Fr3CsBrCl3 (Amm2)

This crystal was derived from Fr3KBr4 (Cmmm; itself a constructed crystal) by replacing 75% of the Br by Cl in an ordered pattern, then replacing K by Cs.

How was it computed?
VASP relaxed the cell in HSE06, with PBE PAW potentials (Cl, Br, Cs_sv, Fr_sv), a 450 eV cutoff, Gaussian smearing of 0.02 eV, 25% exact exchange screened at 0.2 1/Å, and energies, forces and stresses corrected to twice the k-points along each axis by r2SCAN's change. A copy was also relaxed with r2SCAN (VASP) and the machine-learned potential PET-MAD-S 1.6.

Computing times, on virtual CPUs of a shared Intel Xeon server
Method | k-points | One run
HSE06 (VASP) | 2×2×3 | 7 min on 2 CPUs
r2SCAN (VASP) | 3×3×5 | 4.3 min on 1 CPU
r2SCAN+rVV10 (VASP) | 3×3×5 | 4.1 min on 2 CPUs
mBEEF (VASP) | 3×3×5 | 4 min on 1 CPU
DD-r2SCANH (VASP) | 2×2×3 | 5.5 min on 2 CPUs
HSE06+BSE (VASP) | 3×3×5 | 25 min on 16 CPUs
PET-MAD-S 1.6 | n/a | under 1 s on 1 CPU
One run is the wall time to compute the 8-atom cell from scratch, at fixed geometry with those k-points, plus any analysis of its bands, orbitals and charges, which differs between methods. One run of DD-r2SCANH (VASP) leaves out the run for its permittivity. Semilocal runs correct the energies, forces and stresses of HSE06 (VASP) for a coarse k-mesh, and a single run's time leaves them out. The time of a method with +BSE in its name includes its semilocal bands and screening, but not the run whose gap it borrows.

The formation energy's elemental references include the Br2 molecule. Optical values are for the mean permittivity over polarisations, from direct transitions, broadened by 0.1 eV or more, and lack excitons, local fields and phonons. They have a k-mesh of their own (4×4×8), which can leave them a few per cent off. For HSE06 they come from its own bands, often on a coarser mesh. The onset of absorption is not the band gap. In tests on known crystals, it was typically 23% too low in PBEsol and 8% too low in r2SCAN, but 9% too high with the hybrid HSE06. The HSE06 k-mesh is coarse, which can put its gap about 0.05 eV off.

Where are the atoms?
The crystal is orthorhombic (Amm2). Its primitive cell in extended XYZ format, in Å:
8
Lattice="-7.2307 5.1085 0 7.2307 5.1085 0 0 0 -5.1015" pbc="T T T"
Cs 0 5.188 0
Br 0 2.592 -2.551
Cl 0 7.627 -2.551
Cl -3.59 5.108 0
Cl 3.59 5.108 0
Fr 0 10.143 0
Fr -3.561 7.66 -2.551
Fr 3.561 7.66 -2.551

What is known of its stability?
At 0 K, PBEsol in the program VASP finds a vibration that is very soft or unstable.

What does the calculation predict?
Property | Method and value
Band gap (eV) | HSE06 gives 5.35, r2SCAN gives 4.75
Formation energy (eV/atom) | HSE06 gives −1.979, r2SCAN gives −2.142, PET-MAD-S 1.6 gives −2.099
Volume per atom (Å³) | HSE06 gives 47.11, r2SCAN gives 46.47, PET-MAD-S 1.6 gives 46.13
Onset of strong absorption (10 per μm), in eV | HSE06 gives 6.45, r2SCAN gives 5.76

In HSE06 the gap is nearly direct; the conduction edge is mainly Fr s and Cl s. The hybrid DD-r2SCANH in the program VASP disagrees on the band gap, giving 7.23 eV. Excitons were added by the Bethe-Salpeter equation (HSE06+BSE, in VASP), on PBEsol bands moved rigidly to the gap of HSE06. The equation's k-mesh and limited bands can put its refractive index 5% off, or 10% near the absorption edge. HSE06's gap is often 1 to 3 eV too narrow in a wide-gap crystal, and about 1 eV in a thin film, which puts the excitons too low by as much, and an index up to 15% too high. In HSE06+BSE, the mean refractive index at 589 nm is 1.75.